Relaxed structures: Ga2At3

Biaxial strain was applied to Ga2At3 in the (110) plane. Positive strain is tensile. The atoms and the rest of the lattice relaxed, so that the only stress is the imposed one.

Ga2At3 (I41/amd), relaxed in r2SCAN (our DFT code):
{"group": "I4_1/amd", "origin": 2, "cell": {"a": 6.69, "c": 16.912}, "sites": [["At", "4a", 0, 0.25, 0.875], ["At", "8d", 0, 0, 0.5], ["Ga", "8e", 0, 0.25, 0.0786]]}

Ga2At3 (I41/amd), relaxed in SCAN+rVV10 (VASP):
{"group": "I4_1/amd", "origin": 2, "cell": {"a": 6.566, "c": 16.648}, "sites": [["At", "4a", 0, 0.25, 0.875], ["At", "8d", 0, 0, 0.5], ["Ga", "8e", 0, 0.25, 0.0799]]}

Ga2At3 (I41/amd), -1.5% biaxial strain in the (110) plane, relaxed in r2SCAN (our DFT code):
{"group": "Fddd", "origin": 2, "cell": {"a": 9.318, "b": 9.599, "c": 16.668}, "sites": [["At", "8a", 0.125, 0.125, 0.125], ["At", "16d", 0, 0, 0.5], ["Ga", "16g", 0.125, 0.125, 0.3277]]}

Ga2At3 (I41/amd), -1.5% biaxial strain in the (110) plane, relaxed in PBEsol (our DFT code):
{"group": "Fddd", "origin": 2, "cell": {"a": 9.061, "b": 9.34, "c": 16.198}, "sites": [["At", "8a", 0.125, 0.125, 0.125], ["At", "16d", 0, 0, 0.5], ["Ga", "16g", 0.125, 0.125, 0.3251]]}

Ga2At3 (I41/amd), -1.5% biaxial strain in the (110) plane, relaxed in SCAN+rVV10 (VASP):
{"group": "Fddd", "origin": 2, "cell": {"a": 9.146, "b": 9.413, "c": 16.376}, "sites": [["At", "8a", 0.125, 0.125, 0.125], ["At", "16d", 0, 0, 0.5], ["Ga", "16g", 0.125, 0.125, 0.3251]]}

Ga2At3 (I41/amd), -1.5% biaxial strain in the (110) plane, relaxed in HSE06 (our DFT code):
{"group": "Fddd", "origin": 2, "cell": {"a": 9.259, "b": 9.534, "c": 16.801}, "sites": [["At", "8a", 0.125, 0.125, 0.125], ["At", "16d", 0, 0, 0.5], ["Ga", "16g", 0.125, 0.125, 0.3266]]}

Ga2At3 (I41/amd), -1.5% biaxial strain in the (110) plane, relaxed in LDA (CP2K):
{"group": "Fddd", "origin": 2, "cell": {"a": 9.072, "b": 9.362, "c": 16.11}, "sites": [["At", "8a", 0.125, 0.125, 0.125], ["At", "16d", 0, 0, 0.5], ["Ga", "16g", 0.125, 0.125, 0.3247]]}

Ga2At3 (I41/amd), -0.75% biaxial strain in the (110) plane, relaxed in r2SCAN (our DFT code):
{"group": "Fddd", "origin": 2, "cell": {"a": 9.389, "b": 9.529, "c": 16.795}, "sites": [["At", "8a", 0.125, 0.125, 0.125], ["At", "16d", 0, 0, 0.5], ["Ga", "16g", 0.125, 0.125, 0.3281]]}

Ga2At3 (I41/amd), -0.75% biaxial strain in the (110) plane, relaxed in PBEsol (our DFT code):
{"group": "Fddd", "origin": 2, "cell": {"a": 9.13, "b": 9.269, "c": 16.321}, "sites": [["At", "8a", 0.125, 0.125, 0.125], ["At", "16d", 0, 0, 0.5], ["Ga", "16g", 0.125, 0.125, 0.3252]]}

Ga2At3 (I41/amd), -0.75% biaxial strain in the (110) plane, relaxed in SCAN+rVV10 (VASP):
{"group": "Fddd", "origin": 2, "cell": {"a": 9.216, "b": 9.364, "c": 16.501}, "sites": [["At", "8a", 0.125, 0.125, 0.125], ["At", "16d", 0, 0, 0.5], ["Ga", "16g", 0.125, 0.125, 0.3286]]}

Ga2At3 (I41/amd), -0.75% biaxial strain in the (110) plane, relaxed in HSE06 (our DFT code):
{"group": "Fddd", "origin": 2, "cell": {"a": 9.329, "b": 9.466, "c": 16.929}, "sites": [["At", "8a", 0.125, 0.125, 0.125], ["At", "16d", 0, 0, 0.5], ["Ga", "16g", 0.125, 0.125, 0.327]]}

Ga2At3 (I41/amd), -0.75% biaxial strain in the (110) plane, relaxed in LDA (CP2K):
{"group": "Fddd", "origin": 2, "cell": {"a": 9.141, "b": 9.285, "c": 16.232}, "sites": [["At", "8a", 0.125, 0.125, 0.125], ["At", "16d", 0, 0, 0.5], ["Ga", "16g", 0.125, 0.125, 0.3248]]}

Ga2At3 (I41/amd), +0.75% biaxial strain in the (110) plane, relaxed in r2SCAN (our DFT code):
{"group": "Fddd", "origin": 2, "cell": {"a": 9.393, "b": 9.531, "c": 17.049}, "sites": [["At", "8a", 0.125, 0.125, 0.125], ["At", "16d", 0, 0, 0.5], ["Ga", "16g", 0.125, 0.125, 0.3293]]}

Ga2At3 (I41/amd), +0.75% biaxial strain in the (110) plane, relaxed in PBEsol (our DFT code):
{"group": "Fddd", "origin": 2, "cell": {"a": 9.13, "b": 9.268, "c": 16.568}, "sites": [["At", "8b", 0.125, 0.125, 0.625], ["At", "16c", 0, 0, 0], ["Ga", "16g", 0.125, 0.125, 0.4244]]}

Ga2At3 (I41/amd), +0.75% biaxial strain in the (110) plane, relaxed in SCAN+rVV10 (VASP):
{"group": "Fddd", "origin": 2, "cell": {"a": 9.226, "b": 9.355, "c": 16.75}, "sites": [["At", "8b", 0.125, 0.125, 0.625], ["At", "16c", 0, 0, 0], ["Ga", "16g", 0.125, 0.125, 0.4201]]}

Ga2At3 (I41/amd), +0.75% biaxial strain in the (110) plane, relaxed in HSE06 (our DFT code):
{"group": "Fddd", "origin": 2, "cell": {"a": 9.335, "b": 9.47, "c": 17.185}, "sites": [["At", "8b", 0.125, 0.125, 0.625], ["At", "16c", 0, 0, 0], ["Ga", "16g", 0.125, 0.125, 0.422]]}

Ga2At3 (I41/amd), +0.75% biaxial strain in the (110) plane, relaxed in LDA (CP2K):
{"group": "Fddd", "origin": 2, "cell": {"a": 9.135, "b": 9.279, "c": 16.478}, "sites": [["At", "8b", 0.125, 0.125, 0.625], ["At", "16c", 0, 0, 0], ["Ga", "16g", 0.125, 0.125, 0.4249]]}

Ga2At3 (I41/amd), +1.5% biaxial strain in the (110) plane, relaxed in r2SCAN (our DFT code) (doubtful):
{"group": "Fddd", "origin": 2, "cell": {"a": 9.327, "b": 9.602, "c": 17.176}, "sites": [["At", "8b", 0.125, 0.125, 0.625], ["At", "16c", 0, 0, 0], ["Ga", "16g", 0.125, 0.125, 0.42]]}

Ga2At3 (I41/amd), +1.5% biaxial strain in the (110) plane, relaxed in PBEsol (our DFT code):
{"group": "Fddd", "origin": 2, "cell": {"a": 9.063, "b": 9.337, "c": 16.691}, "sites": [["At", "8b", 0.125, 0.125, 0.625], ["At", "16c", 0, 0, 0], ["Ga", "16g", 0.125, 0.125, 0.4242]]}

Ga2At3 (I41/amd), +1.5% biaxial strain in the (110) plane, relaxed in SCAN+rVV10 (VASP):
{"group": "Fddd", "origin": 2, "cell": {"a": 9.137, "b": 9.424, "c": 16.875}, "sites": [["At", "8b", 0.125, 0.125, 0.625], ["At", "16c", 0, 0, 0], ["Ga", "16g", 0.125, 0.125, 0.4202]]}

Ga2At3 (I41/amd), +1.5% biaxial strain in the (110) plane, relaxed in HSE06 (our DFT code):
{"group": "Fddd", "origin": 2, "cell": {"a": 9.271, "b": 9.541, "c": 17.313}, "sites": [["At", "8b", 0.125, 0.125, 0.625], ["At", "16c", 0, 0, 0], ["Ga", "16g", 0.125, 0.125, 0.4214]]}

Ga2At3 (I41/amd), +1.5% biaxial strain in the (110) plane, relaxed in LDA (CP2K):
{"group": "Fddd", "origin": 2, "cell": {"a": 9.062, "b": 9.348, "c": 16.6}, "sites": [["At", "8a", 0.125, 0.125, 0.125], ["At", "16d", 0, 0, 0.5], ["Ga", "16g", 0.125, 0.125, 0.3252]]}

Ga2At3 (I41/amd), +1.5% biaxial strain in the (110) plane, other dimensions held, relaxed in r2SCAN (our DFT code):
{"group": "Fddd", "origin": 2, "cell": {"a": 9.46, "b": 9.602, "c": 17.176}, "sites": [["At", "8b", 0.125, 0.125, 0.625], ["At", "16c", 0, 0, 0], ["Ga", "16g", 0.125, 0.125, 0.4194]]}

Ga2At3 (I41/amd), +1.5% biaxial strain in the (110) plane, other dimensions held, relaxed in PBEsol (our DFT code):
{"group": "Fddd", "origin": 2, "cell": {"a": 9.199, "b": 9.337, "c": 16.691}, "sites": [["At", "8a", 0.125, 0.125, 0.125], ["At", "16d", 0, 0, 0.5], ["Ga", "16g", 0.125, 0.125, 0.3264]]}

Ga2At3 (I41/amd), +1.5% biaxial strain in the (110) plane, other dimensions held, relaxed in SCAN+rVV10 (VASP):
{"group": "Fddd", "origin": 2, "cell": {"a": 9.285, "b": 9.424, "c": 16.875}, "sites": [["At", "8b", 0.125, 0.125, 0.625], ["At", "16c", 0, 0, 0], ["Ga", "16g", 0.125, 0.125, 0.4202]]}

Ga2At3 (I41/amd), +1.5% biaxial strain in the (110) plane, other dimensions held, relaxed in HSE06 (our DFT code):
{"group": "Fddd", "origin": 2, "cell": {"a": 9.4, "b": 9.541, "c": 17.313}, "sites": [["At", "8b", 0.125, 0.125, 0.625], ["At", "16c", 0, 0, 0], ["Ga", "16g", 0.125, 0.125, 0.4208]]}

Ga2At3 (I41/amd), +1.5% biaxial strain in the (110) plane, other dimensions held, relaxed in LDA (CP2K):
{"group": "Fddd", "origin": 2, "cell": {"a": 9.21, "b": 9.348, "c": 16.6}, "sites": [["At", "8b", 0.125, 0.125, 0.625], ["At", "16c", 0, 0, 0], ["Ga", "16g", 0.125, 0.125, 0.4243]]}
